Relaxed crystal structures

Sc3NbH8 (Pm-3m), relaxed in r2SCAN:
{"group": "Pm-3m", "cell": {"a": 4.692}, "sites": [["Sc", "3c", 0, 0.5, 0.5], ["Nb", "1a", 0, 0, 0], ["H", "8g", 0.241, 0.241, 0.241]]}

Ag3NbTe4 (P-43m), relaxed in r2SCAN:
{"group": "P-43m", "cell": {"a": 6.427}, "sites": [["Nb", "1a", 0, 0, 0], ["Ag", "3d", 0.5, 0, 0], ["Te", "4e", 0.2424, 0.2424, 0.2424]]}

Tl3NbTe4 (I-43m), relaxed in r2SCAN:
{"group": "I-43m", "cell": {"a": 8.39}, "sites": [["Nb", "2a", 0, 0, 0], ["Tl", "6b", 0, 0.5, 0.5], ["Te", "8c", 0.1801, 0.1801, 0.1801]]}

NbCoGe (F-43m), relaxed in r2SCAN:
{"group": "F-43m", "cell": {"a": 5.67}, "sites": [["Nb", "4a", 0, 0, 0], ["Co", "4c", 0.25, 0.25, 0.25], ["Ge", "4b", 0.5, 0.5, 0.5]]}

NbBe2H9 (P422), relaxed in r2SCAN:
{"group": "P422", "cell": {"a": 5.086, "c": 4.054}, "sites": [["Nb", "1a", 0, 0, 0], ["Be", "2e", 0.5, 0, 0], ["H", "1b", 0, 0, 0.5], ["H", "8p", 0.3033, 0.1229, 0.2177]]}

NbBe2H9 (P1), relaxed in r2SCAN:
{"group": "P1", "cell": {"a": 4.975, "b": 4.845, "c": 5.098, "alpha": 117.8, "beta": 67.26, "gamma": 110.13}, "sites": [["Nb", "1a", 0, 0, 0], ["Be", "1a", 0.4958, -0.0224, 0.9406], ["Be", "1a", 0.9372, 0.5791, 0.3278], ["H", "1a", 0.264, 0.1301, 0.2321], ["H", "1a", 0.7531, 0.2679, 0.3573], ["H", "1a", 0.6299, 0.7429, -0.0565], ["H", "1a", 0.2248, 0.7, 0.8455], ["H", "1a", 0.3766, 1.107, 0.7795], ["H", "1a", 0.1736, 0.4114, 1.082], ["H", "1a", 0.8179, 0.1698, 0.8644], ["H", "1a", 0.0668, 0.79, 0.584], ["H", "1a", 0.821, 0.777, 0.2644]]}

NbBe2H9 (P1), relaxed in PBE0:
{"group": "P1", "cell": {"a": 4.955, "b": 4.836, "c": 5.106, "alpha": 118, "beta": 67.95, "gamma": 109.97}, "sites": [["Nb", "1a", 0, 0, 0], ["Be", "1a", 0.4949, 0.9774, 0.9434], ["Be", "1a", 0.9387, 0.5794, 0.3247], ["H", "1a", 0.2649, 0.1315, 0.2335], ["H", "1a", 0.7532, 0.2667, 0.3531], ["H", "1a", 0.631, 0.7397, 0.941], ["H", "1a", 0.2212, 0.6976, 0.8465], ["H", "1a", 0.3733, 0.1052, 0.7816], ["H", "1a", 0.1765, 0.4118, 0.0829], ["H", "1a", 0.8177, 0.171, 0.8656], ["H", "1a", 0.0659, 0.7903, 0.5856], ["H", "1a", 0.8226, 0.7798, 0.2625]]}

NbBeAlH8 (P-42m), relaxed in r2SCAN:
{"group": "P-42m", "cell": {"a": 4.225, "c": 5.411}, "sites": [["Nb", "1a", 0, 0, 0], ["Al", "1c", 0, 0, 0.5], ["Be", "1d", 0.5, 0.5, 0], ["H", "4n", 0.2049, 0.2049, 0.2918], ["H", "4n", 0.2887, 0.2887, 0.8527]]}

NbBe2H9 (P-6), relaxed in r2SCAN:
{"group": "P-6", "cell": {"a": 4.909, "c": 4.938}, "sites": [["Nb", "1a", 0, 0, 0], ["Be", "1b", 0, 0, 0.5], ["Be", "1e", "2/3", "1/3", 0], ["H", "3j", 0.3836, 0.3559, 0], ["H", "6l", 0.2285, 0.9646, 0.2822]]}

In3NbTe4 (I-43m), relaxed in r2SCAN:
{"group": "I-43m", "cell": {"a": 8.276}, "sites": [["Nb", "2a", 0, 0, 0], ["In", "6b", 0, 0.5, 0.5], ["Te", "8c", 0.1822, 0.1822, 0.1822]]}
